Relaxed structures: Pnma Sn2S3(001) on P212121 BaSiO3(001)

3 cells of Sn2S3(001) on 4 of BaSiO3(001), with [100] along [100]; the film is strained by +2.1% and −1.0% in the plane and −0.4% along its normal. The learned potential PET-MAD placed the film on the substrate, for up to three pairs of terminations. DFT then relaxed up to 6 Å on each side of the interface, with the rest of the substrate held and the rest of the film rigid, and the same atoms of each slab alone.

The interface (24 Ba, 72 O, 72 S, 24 Si and 48 Sn atoms), relaxed in r2SCAN+rVV10:
240
Lattice="9.1388 0 0 0 11.153 0 0 0 60.48" pbc="T T F"
O 3.473 2.272 7.366
O 8.042 2.272 7.366
O 3.473 7.848 7.366
O 8.042 7.848 7.366
Ba 1.258 3.793 7.656
Ba 5.828 3.793 7.656
Ba 1.258 9.37 7.656
Ba 5.828 9.37 7.656
O 3.467 5.154 8.153
O 8.037 5.154 8.153
O 3.467 10.731 8.153
O 8.037 10.731 8.153
Si 3.771 1.128 8.422
Si 8.341 1.128 8.422
Si 3.771 6.704 8.422
Si 8.341 6.704 8.422
O 0.84 1.173 8.803
O 5.41 1.173 8.803
O 0.84 6.749 8.803
O 5.41 6.749 8.803
O 3.126 1.515 9.932
O 7.696 1.515 9.932
O 3.126 7.092 9.932
O 7.696 7.092 9.932
Si 1.502 1.656 10.251
Si 6.072 1.656 10.251
Si 1.502 7.233 10.251
Si 6.072 7.233 10.251
O 1.205 3.227 10.44
O 5.775 3.227 10.44
O 1.205 8.803 10.44
O 5.775 8.803 10.44
Ba 3.545 4.535 11.106
Ba 8.114 4.535 11.106
Ba 3.545 10.111 11.106
Ba 8.114 10.111 11.106
O 1.159 0.664 11.455
O 5.729 0.664 11.455
O 1.159 6.241 11.455
O 5.729 6.241 11.455
O 3.412 3.43 13.49
O 7.981 3.43 13.49
O 3.412 9.006 13.49
O 7.981 9.006 13.49
Ba 1.054 1.756 13.813
Ba 5.623 1.756 13.813
Ba 1.054 7.333 13.813
Ba 5.623 7.333 13.813
O 3.398 0.448 14.4
O 7.968 0.448 14.4
O 3.398 6.024 14.4
O 7.968 6.024 14.4
Si 3.098 4.471 14.664
Si 7.668 4.471 14.664
Si 3.098 10.048 14.664
Si 7.668 10.048 14.664
O 1.476 4.358 15.032
O 6.045 4.358 15.032
O 1.476 9.934 15.032
O 6.045 9.934 15.032
O 3.761 4.007 16.122
O 8.33 4.007 16.122
O 3.761 9.584 16.122
O 8.33 9.584 16.122
Si 0.814 3.893 16.49
Si 5.383 3.893 16.49
Si 0.814 9.47 16.49
Si 5.383 9.47 16.49
O 1.114 2.341 16.754
O 5.683 2.341 16.754
O 1.114 7.917 16.754
O 5.683 7.917 16.754
Ba 3.339 1.032 17.341
Ba 7.908 1.032 17.341
Ba 3.339 6.609 17.341
Ba 7.908 6.609 17.341
O 1.127 4.935 17.664
O 5.696 4.935 17.664
O 1.127 10.512 17.664
O 5.696 10.512 17.664
O 3.349 2.058 19.744
O 8.117 2.168 19.716
O 3.418 7.678 19.684
O 8.082 7.735 19.69
Ba 1.253 3.817 20.038
Ba 1.272 9.387 20.029
Ba 5.802 9.353 19.979
Ba 5.816 3.825 20.054
O 8.057 5.151 20.637
O 8.01 10.718 20.568
O 3.475 5.103 20.699
O 3.514 10.636 20.734
Si 3.764 1.059 20.922
Si 8.351 1.102 20.883
Si 3.772 6.67 20.876
Si 8.382 6.705 20.876
O 5.414 6.795 21.136
O 5.387 1.275 21.184
O 0.821 1.101 21.339
O 0.852 6.827 21.267
O 7.668 1.562 22.322
O 3.154 7.184 22.334
O 7.679 7.184 22.309
O 3.108 1.476 22.409
Si 6.034 7.193 22.642
Si 6.034 1.633 22.7
Si 1.494 1.687 22.737
Si 1.526 7.24 22.752
O 1.214 3.242 22.909
O 5.709 8.746 22.879
O 5.729 3.183 22.966
O 1.213 8.795 23.022
Ba 7.967 10.004 23.291
Ba 8.034 4.568 23.459
Ba 3.584 4.578 23.62
Ba 3.639 10.032 23.573
O 5.718 0.458 23.715
O 5.721 6.072 23.708
O 1.273 6.111 23.842
O 1.138 0.711 23.991
Sn 1.218 1.037 26.09
S 8.493 2.846 26.083
S 8.505 6.603 26.121
S 8.592 10.3 26.256
Sn 1.06 4.728 26.826
Sn 1.125 8.409 26.872
S 5.686 4.67 27.532
S 5.695 0.976 27.569
S 5.708 8.503 27.558
Sn 7.26 6.578 28.289
Sn 7.342 2.796 28.376
Sn 7.368 10.354 28.474
S 2.817 2.859 28.989
S 2.829 6.569 28.982
S 2.819 10.295 28.989
S 8.9 4.719 29.099
S 8.926 8.402 29.143
S 8.883 1.029 29.237
Sn 4.395 1.007 29.777
Sn 4.399 4.692 29.775
Sn 4.397 8.45 29.773
S 6.038 6.572 30.541
S 6.027 2.872 30.593
S 6.012 10.281 30.632
Sn 1.548 2.868 31.421
Sn 1.548 6.585 31.421
Sn 1.548 10.303 31.421
S 3.299 0.996 32.049
S 3.299 4.713 32.049
S 3.299 8.431 32.049
S 7.866 0.99 33.087
S 7.866 4.708 33.087
S 7.866 8.425 33.087
Sn 6.121 2.866 33.719
Sn 6.121 6.584 33.719
Sn 6.121 10.302 33.719
S 1.483 2.861 34.581
S 1.483 6.579 34.581
S 1.483 10.297 34.581
Sn 8.975 1.011 35.352
Sn 8.975 4.729 35.352
Sn 8.975 8.446 35.352
S 4.376 0.996 36.017
S 4.376 4.714 36.017
S 4.376 8.431 36.017
S 7.406 2.869 36.153
S 7.406 6.586 36.153
S 7.406 10.304 36.153
Sn 2.802 2.857 36.809
Sn 2.802 6.574 36.809
Sn 2.802 10.292 36.809
S 1.159 1.007 37.582
S 1.159 4.725 37.582
S 1.159 8.443 37.582
Sn 5.663 1.002 38.453
Sn 5.663 4.72 38.453
Sn 5.663 8.437 38.453
S 3.915 2.874 39.075
S 3.915 6.591 39.075
S 3.915 10.309 39.075
S 8.498 2.872 40.114
S 8.498 6.59 40.114
S 8.498 10.308 40.114
Sn 1.106 0.998 40.736
Sn 1.106 4.716 40.736
Sn 1.106 8.434 40.736
S 5.731 0.992 41.605
S 5.731 4.71 41.605
S 5.731 8.427 41.605
Sn 7.375 2.844 42.375
Sn 7.375 6.562 42.375
Sn 7.375 10.279 42.375
S 2.837 2.863 43.038
S 2.837 6.581 43.038
S 2.837 10.298 43.038
S 8.95 0.984 43.166
S 8.95 4.702 43.166
S 8.95 8.419 43.166
Sn 4.407 1.004 43.833
Sn 4.407 4.722 43.833
Sn 4.407 8.44 43.833
S 6.052 2.853 44.604
S 6.052 6.571 44.604
S 6.052 10.289 44.604
Sn 1.548 2.868 45.472
Sn 1.548 6.585 45.472
Sn 1.548 10.303 45.472
S 3.299 0.996 46.099
S 3.299 4.713 46.099
S 3.299 8.431 46.099
S 7.866 0.99 47.138
S 7.866 4.708 47.138
S 7.866 8.425 47.138
Sn 6.121 2.866 47.77
Sn 6.121 6.584 47.77
Sn 6.121 10.302 47.77
S 1.482 2.853 48.639
S 1.482 6.57 48.639
S 1.482 10.288 48.639
Sn 8.977 0.995 49.41
Sn 8.977 4.712 49.41
Sn 8.977 8.43 49.41
S 4.313 0.995 50.12
S 4.313 4.713 50.12
S 4.313 8.431 50.12
S 7.388 2.854 50.168
S 7.388 6.572 50.168
S 7.388 10.289 50.168
Sn 2.691 2.853 50.92
Sn 2.691 6.571 50.92
Sn 2.691 10.289 50.92
S 1.061 0.995 51.667
S 1.061 4.712 51.667
S 1.061 8.43 51.667
Sn 5.584 0.993 52.419
Sn 5.584 4.71 52.419
Sn 5.584 8.428 52.419
S 3.89 2.851 53.136
S 3.89 6.569 53.136
S 3.89 10.287 53.136

The strained slab of Pnma Sn2S3(001) alone (72 S and 48 Sn atoms), relaxed in r2SCAN+rVV10:
120
Lattice="9.1388 0 0 0 11.153 0 0 0 40.32" pbc="T T F"
S 8.398 2.85 6.616
S 8.397 6.567 6.616
S 8.398 10.286 6.615
Sn 0.95 0.992 7.339
Sn 0.95 4.709 7.34
Sn 0.949 8.427 7.34
S 5.572 0.991 8.089
S 5.572 4.71 8.089
S 5.571 8.427 8.089
Sn 7.206 2.85 8.832
Sn 7.206 6.568 8.832
Sn 7.206 10.285 8.831
S 8.816 0.991 9.641
S 2.759 2.851 9.57
S 8.816 4.709 9.641
S 2.758 6.568 9.569
S 8.816 8.426 9.643
S 2.757 10.286 9.569
Sn 4.346 0.991 10.343
Sn 4.347 4.709 10.343
Sn 4.346 8.427 10.343
S 5.995 2.849 11.113
S 5.995 6.569 11.113
S 5.995 10.285 11.112
Sn 1.5 2.86 11.989
Sn 1.5 6.577 11.989
Sn 1.5 10.295 11.989
S 3.25 0.988 12.616
S 3.25 4.705 12.616
S 3.25 8.423 12.616
S 7.817 0.982 13.654
S 7.817 4.7 13.654
S 7.817 8.418 13.654
Sn 6.072 2.859 14.287
Sn 6.072 6.576 14.287
Sn 6.072 10.294 14.287
S 1.434 2.853 15.148
S 1.434 6.571 15.148
S 1.434 10.289 15.148
Sn 8.926 1.003 15.919
Sn 8.926 4.721 15.919
Sn 8.926 8.438 15.919
S 4.327 0.988 16.584
S 4.327 4.706 16.584
S 4.327 8.423 16.584
S 7.358 2.861 16.72
S 7.358 6.578 16.72
S 7.358 10.296 16.72
Sn 2.754 2.849 17.377
Sn 2.754 6.566 17.377
Sn 2.754 10.284 17.377
S 1.11 0.999 18.149
S 1.11 4.717 18.149
S 1.11 8.435 18.149
Sn 5.615 0.994 19.02
Sn 5.615 4.712 19.02
Sn 5.615 8.429 19.02
S 3.866 2.866 19.642
S 3.866 6.583 19.642
S 3.866 10.301 19.642
S 8.449 2.864 20.681
S 8.449 6.582 20.681
S 8.449 10.3 20.681
Sn 1.057 0.99 21.303
Sn 1.057 4.708 21.303
Sn 1.057 8.426 21.303
S 5.683 0.984 22.172
S 5.683 4.702 22.172
S 5.683 8.419 22.172
Sn 7.327 2.836 22.942
Sn 7.327 6.554 22.942
Sn 7.327 10.271 22.942
S 2.788 2.855 23.605
S 2.788 6.573 23.605
S 2.788 10.29 23.605
S 8.901 0.976 23.734
S 8.901 4.694 23.734
S 8.901 8.412 23.734
Sn 4.358 0.996 24.4
Sn 4.358 4.714 24.4
Sn 4.358 8.432 24.4
S 6.004 2.846 25.171
S 6.004 6.563 25.171
S 6.004 10.281 25.171
Sn 1.5 2.86 26.039
Sn 1.5 6.577 26.039
Sn 1.5 10.295 26.039
S 3.25 0.988 26.666
S 3.25 4.705 26.666
S 3.25 8.423 26.666
S 7.817 0.982 27.705
S 7.817 4.7 27.705
S 7.817 8.418 27.705
Sn 6.072 2.859 28.337
Sn 6.072 6.576 28.337
Sn 6.072 10.294 28.337
S 1.434 2.845 29.206
S 1.434 6.562 29.206
S 1.434 10.28 29.206
Sn 8.929 0.987 29.977
Sn 8.929 4.704 29.977
Sn 8.929 8.422 29.977
S 4.264 0.987 30.687
S 7.339 2.846 30.736
S 4.264 4.705 30.687
S 7.339 6.564 30.736
S 4.264 8.423 30.687
S 7.339 10.281 30.736
Sn 2.642 2.845 31.488
Sn 2.642 6.563 31.488
Sn 2.642 10.281 31.488
S 1.012 0.987 32.235
S 1.012 4.704 32.235
S 1.012 8.422 32.235
Sn 5.535 0.985 32.986
Sn 5.535 4.702 32.986
Sn 5.535 8.42 32.986
S 3.841 2.843 33.703
S 3.841 6.561 33.703
S 3.841 10.279 33.703
